Relaxed point defects in ZnO2 (Pa-3)

Each is one defect in a periodic cell, named by the atoms that it adds and removes. Nearby atoms may have rearranged, and its site needn't be the most stable one. Unless it was free, the lattice is the bulk crystal's, which may come from another functional.

O in place of one Zn atom (O65Zn31, charge -3, atomic moments summing to 2.7 μB), loosely relaxed in r2SCAN:
96
Lattice="9.7453 0 0 0 9.7453 0 0 0 9.7453" pbc="T T T"
Zn 2.416 2.423 0.007
Zn 0.001 4.852 0.011
O 4.459 2.029 0.441
O 2.886 4.404 0.437
O 7.699 4.464 0.418
O 9.34 6.823 0.417
O 4.426 6.882 0.417
O 2.982 9.337 0.387
O 9.261 2.19 0.489
O 7.561 9.264 0.48
O 0.246 9.617 0.531
O 0.715 9.083 1.553
O 2.014 1.986 2.014
O 6.831 2.073 1.995
O 0.435 4.412 2.029
O 5.276 4.458 1.997
O 2.083 6.845 1.964
O 6.879 6.858 1.987
O 5.364 9.342 2.031
Zn 2.511 0.014 2.437
Zn 7.442 0.066 2.431
Zn 4.874 2.444 2.448
Zn 2.427 4.859 2.441
Zn 7.299 4.891 2.427
Zn 4.919 7.326 2.423
Zn 9.69 2.365 2.472
Zn 9.743 7.259 2.453
O 2.935 7.744 2.786
O 7.75 7.72 2.839
O 4.462 0.432 2.872
O 2.873 2.857 2.867
O 7.637 2.959 2.872
O 4.423 5.317 2.862
O 9.316 5.29 2.866
O 9.127 0.658 3.078
O 0.609 7.929 4.168
O 2.073 0.483 4.402
O 5.291 2.868 4.448
O 2.009 5.311 4.44
O 6.832 5.287 4.439
O 5.311 7.715 4.433
O 6.785 0.424 4.504
O 0.426 2.958 4.495
Zn 7.37 2.366 4.84
Zn 2.361 7.351 4.82
Zn 9.71 9.728 4.761
Zn 2.4 2.451 4.885
Zn 4.859 4.871 4.873
Zn 9.709 4.932 4.928
Zn 7.363 7.3 4.878
Zn 4.863 9.738 4.899
O 4.414 2.026 5.309
O 2.865 4.449 5.305
O 7.66 4.386 5.289
O 4.401 6.882 5.273
O 7.661 9.294 5.326
O 2.891 9.353 5.289
O 9.335 2.106 5.386
O 9.151 6.723 5.452
O 2.019 6.872 6.836
O 0.414 9.332 6.765
O 2.017 2.01 6.89
O 6.855 2.006 6.878
O 0.429 4.4 6.928
O 5.285 4.441 6.881
O 6.807 6.86 6.908
O 5.322 9.311 6.887
Zn 9.7 7.316 7.235
Zn 7.362 0 7.334
Zn 4.871 2.417 7.309
Zn 2.403 4.88 7.318
Zn 7.314 4.874 7.285
Zn 4.847 7.318 7.297
Zn 2.372 9.732 7.3
Zn 9.737 2.379 7.378
O 9.299 0.434 7.64
O 4.435 0.422 7.72
O 2.877 2.881 7.738
O 7.698 2.876 7.744
O 4.416 5.298 7.735
O 2.862 7.739 7.709
O 7.684 7.725 7.743
O 9.284 5.225 7.785
O 2.23 0.479 9.248
O 0.478 7.479 9.172
O 6.847 0.437 9.312
O 0.439 2.902 9.325
O 5.313 2.882 9.314
O 2.036 5.286 9.335
O 6.857 5.338 9.3
O 5.29 7.722 9.291
Zn 4.925 0.004 9.74
Zn 7.333 2.423 9.742
Zn 4.869 4.885 9.739
Zn 2.414 7.349 9.729
Zn 7.349 7.332 9.73

O in place of one Zn atom (O65Zn31, charge -5, atomic moments summing to 0.9 μB), loosely relaxed in r2SCAN:
96
Lattice="9.7453 0 0 0 9.7453 0 0 0 9.7453" pbc="T T T"
Zn 2.37 2.351 0.038
Zn 2.322 7.44 0.021
Zn 9.741 4.851 0.062
O 3.056 9.32 0.295
O 4.447 2.035 0.435
O 2.879 4.383 0.42
O 7.661 4.488 0.403
O 9.316 6.818 0.387
O 4.422 6.88 0.397
O 9.157 2.372 0.499
O 7.563 9.277 0.462
O 0.389 0.264 0.872
O 0.912 8.963 1.521
O 2.015 1.971 2.041
O 6.812 2.075 1.97
O 0.448 4.421 2.037
O 5.289 4.43 1.985
O 2.179 6.778 1.954
O 6.889 6.849 1.984
O 5.363 9.349 2.032
Zn 7.445 0.06 2.401
Zn 9.721 2.297 2.424
Zn 4.857 2.42 2.444
Zn 2.439 4.839 2.435
Zn 7.316 4.881 2.416
Zn 4.961 7.314 2.386
Zn 0.033 7.361 2.435
Zn 2.391 9.62 2.591
O 7.624 2.957 2.845
O 3.056 7.643 2.78
O 7.745 7.717 2.846
O 4.414 0.405 2.861
O 2.886 2.87 2.878
O 4.45 5.286 2.861
O 9.329 5.327 2.851
O 9.054 0.689 3.15
O 0.786 8.072 4.02
O 5.292 2.859 4.434
O 6.813 5.242 4.42
O 2.011 5.287 4.447
O 5.33 7.695 4.442
O 6.763 0.407 4.502
O 2.13 0.559 4.478
O 0.413 2.982 4.498
Zn 9.727 9.653 4.746
Zn 7.396 2.312 4.794
Zn 2.323 7.32 4.81
Zn 2.391 2.501 4.895
Zn 4.861 4.869 4.872
Zn 9.683 4.946 4.924
Zn 7.395 7.256 4.894
Zn 4.862 9.722 4.88
O 4.421 2.028 5.305
O 7.608 4.315 5.271
O 2.876 4.45 5.328
O 4.397 6.878 5.274
O 7.646 9.276 5.316
O 2.924 9.382 5.331
O 9.344 2.118 5.399
O 9.037 6.595 5.578
O 2.02 6.86 6.828
O 0.4 9.328 6.756
O 2.017 2.035 6.89
O 6.849 1.998 6.86
O 5.283 4.446 6.88
O 6.735 6.871 6.94
O 5.332 9.315 6.871
O 0.431 4.371 6.963
Zn 7.36 4.929 7.235
Zn 9.675 7.283 7.217
Zn 4.865 2.43 7.294
Zn 4.808 7.329 7.307
Zn 2.366 9.738 7.269
Zn 7.358 9.739 7.317
Zn 9.734 2.368 7.385
Zn 2.376 4.88 7.356
O 9.285 0.433 7.63
O 4.455 0.443 7.691
O 7.685 2.886 7.714
O 4.399 5.291 7.729
O 2.85 7.73 7.71
O 7.635 7.735 7.745
O 2.875 2.888 7.756
O 9.288 5.154 7.854
O 0.429 7.509 9.131
O 2.279 0.464 9.171
O 6.835 0.446 9.292
O 0.441 2.897 9.321
O 5.286 2.894 9.303
O 6.831 5.367 9.282
O 5.306 7.712 9.286
O 2.03 5.302 9.352
Zn 4.939 0 9.724
Zn 7.278 2.441 9.698
Zn 4.857 4.899 9.737
Zn 7.368 7.351 9.728
